Relaxed structures: Ca2BeN2

Films of Ca2BeN2 with (100) faces were cut to different thicknesses. Each has the bulk's composition, and bare surfaces. Indices refer to the conventional cell of the ordered crystal (I4/mmm). The in-plane lattice was held at the bulk's, and all atoms relaxed.

The (100) surface of Ca2BeN2 (I4/mmm), 3.5 Å film, relaxed in r2SCAN (VASP):
10
Lattice="11.5152 0 0 0 3.5528 0 0 0 14.7606" pbc="T T F"
Ca 2.542 1.776 6.141
Ca 8.973 1.776 6.141
Be 0 0 7.03
N 1.532 0 6.991
N 9.983 0 6.991
Be 5.758 1.776 7.731
N 4.225 1.776 7.769
N 7.29 1.776 7.769
Ca 3.216 0 8.62
Ca 8.3 0 8.62

The (100) surface of Ca2BeN2 (I4/mmm), 3.5 Å film, relaxed in PBEsol (VASP):
10
Lattice="11.4702 0 0 0 3.521 0 0 0 14.7606" pbc="T T F"
Ca 2.523 1.761 6.144
Ca 8.947 1.761 6.144
N 1.54 0 7.016
N 9.93 0 7.016
Be 0 0 7.06
N 4.195 1.761 7.745
Be 5.735 1.761 7.7
N 7.275 1.761 7.745
Ca 3.212 0 8.617
Ca 8.259 0 8.617

The (100) surface of Ca2BeN2 (I4/mmm), 5.3 Å film, relaxed in r2SCAN (VASP):
15
Lattice="11.5152 0 0 0 3.5528 0 0 0 16.5212" pbc="T T F"
Be 5.758 1.776 6.348
Ca 2.048 1.776 6.589
Ca 9.467 1.776 6.589
N 4.25 1.776 6.653
N 7.265 1.776 6.653
Be 0 0 8.261
N 1.554 0 8.261
Ca 4.197 0 8.261
Ca 7.318 0 8.261
N 9.962 0 8.261
Ca 2.048 1.776 9.932
N 4.25 1.776 9.868
N 7.265 1.776 9.868
Ca 9.467 1.776 9.932
Be 5.758 1.776 10.173

The (100) surface of Ca2BeN2 (I4/mmm), 5.3 Å film, relaxed in PBEsol (VASP):
15
Lattice="11.4702 0 0 0 3.521 0 0 0 16.5212" pbc="T T F"
Be 5.735 1.761 6.361
Ca 2.035 1.761 6.605
Ca 9.435 1.761 6.605
N 4.218 1.761 6.666
N 7.252 1.761 6.666
Be 0 0 8.261
N 1.563 0 8.261
Ca 4.181 0 8.261
Ca 7.29 0 8.261
N 9.908 0 8.261
Ca 2.035 1.761 9.916
N 4.218 1.761 9.855
N 7.252 1.761 9.855
Ca 9.435 1.761 9.916
Be 5.735 1.761 10.16

The (100) surface of Ca2BeN2 (I4/mmm), 7.0 Å film, relaxed in r2SCAN (VASP):
20
Lattice="11.5152 0 0 0 3.5528 0 0 0 18.2818" pbc="T T F"
Ca 2.149 1.776 6.444
Ca 9.367 1.776 6.444
Be 5.758 1.776 6.672
N 4.264 1.776 6.956
N 7.251 1.776 6.956
Be 0 0 7.836
N 1.537 0 7.861
N 9.978 0 7.861
Ca 4.052 0 8.419
Ca 7.463 0 8.419
Ca 1.706 1.776 9.863
Ca 9.81 1.776 9.863
N 4.221 1.776 10.421
Be 5.758 1.776 10.446
N 7.295 1.776 10.421
N 1.493 0 11.326
N 10.022 0 11.326
Be 0 0 11.61
Ca 3.609 0 11.838
Ca 7.906 0 11.838

The (100) surface of Ca2BeN2 (I4/mmm), 7.0 Å film, relaxed in PBEsol (VASP):
20
Lattice="11.4702 0 0 0 3.521 0 0 0 18.2818" pbc="T T F"
Ca 2.136 1.761 6.461
Ca 9.334 1.761 6.461
Be 5.735 1.761 6.693
N 4.233 1.761 6.977
N 7.238 1.761 6.977
Be 0 0 7.846
N 1.546 0 7.868
N 9.924 0 7.868
Ca 4.036 0 8.428
Ca 7.435 0 8.428
Ca 1.7 1.761 9.854
Ca 9.771 1.761 9.854
N 4.189 1.761 10.414
Be 5.735 1.761 10.436
N 7.281 1.761 10.414
N 1.503 0 11.304
N 9.968 0 11.304
Be 0 0 11.589
Ca 3.599 0 11.821
Ca 7.871 0 11.821
